Relaxed surfaces of Cu2ZnGeS4 (I-4)

Miller indices refer to the conventional cell with roughly a = 5.3 Å, c = 10.5 Å. A slab's termination, or an adsorbate's site, needn't be the most stable one. Unless it was free, the lattice is the bulk crystal's, which may come from another functional.

A (100) slab with CO added as an adsorbate (1 C, 6 Cu, 3 Ge, 1 O, 12 S and 3 Zn atoms), relaxed in RPBE with the first 14 atoms held:
26
Lattice="5.4302 0 0 0 10.7666 0 0 0 22.2871" pbc="T T F"
S 4.333 1.293 5.703
S 1.132 4.136 5.681
Ge 0.032 2.758 6.953
Zn 2.949 0.661 7.303
Cu 2.446 4.815 7.293
Cu 0.029 8.089 8.073
S 1.231 1.412 8.538
S 4.104 3.937 8.488
S 1.53 6.612 8.484
S 3.914 9.502 8.527
Cu 2.715 2.644 9.894
Zn 0 5.284 9.894
Ge 2.715 8.053 9.894
Cu 0 10.674 9.894
S 4.175 1.385 11.225
S 1.327 3.945 11.29
S 4.028 6.722 11.286
S 1.386 9.382 11.255
Zn 2.385 0.562 12.335
Cu 3.045 4.929 12.334
Cu 0.042 8.027 12.53
Ge 5.379 2.744 12.799
S 1.105 1.274 14.013
S 4.239 4.129 14.025
C 0.064 7.979 14.379
O 0.088 7.954 15.523

A (100) slab (6 Cu, 3 Ge, 12 S and 3 Zn atoms), relaxed in RPBE with the first 14 atoms held:
24
Lattice="5.4302 0 0 0 10.7666 0 0 0 22.2871" pbc="T T F"
S 4.333 1.293 5.703
S 1.132 4.136 5.681
Ge 0.032 2.758 6.953
Zn 2.949 0.661 7.303
Cu 2.446 4.815 7.293
Cu 0.029 8.089 8.073
S 1.231 1.412 8.538
S 4.104 3.937 8.488
S 1.53 6.612 8.484
S 3.914 9.502 8.527
Cu 2.715 2.644 9.894
Zn 0 5.284 9.894
Ge 2.715 8.053 9.894
Cu 0 10.674 9.894
S 4.199 1.413 11.249
S 1.325 3.937 11.3
S 3.902 6.613 11.303
S 1.513 9.504 11.258
Cu 5.403 8.087 11.718
Zn 2.479 0.659 12.48
Cu 2.987 4.82 12.492
Ge 5.4 2.758 12.836
S 1.1 1.293 14.084
S 4.295 4.134 14.106
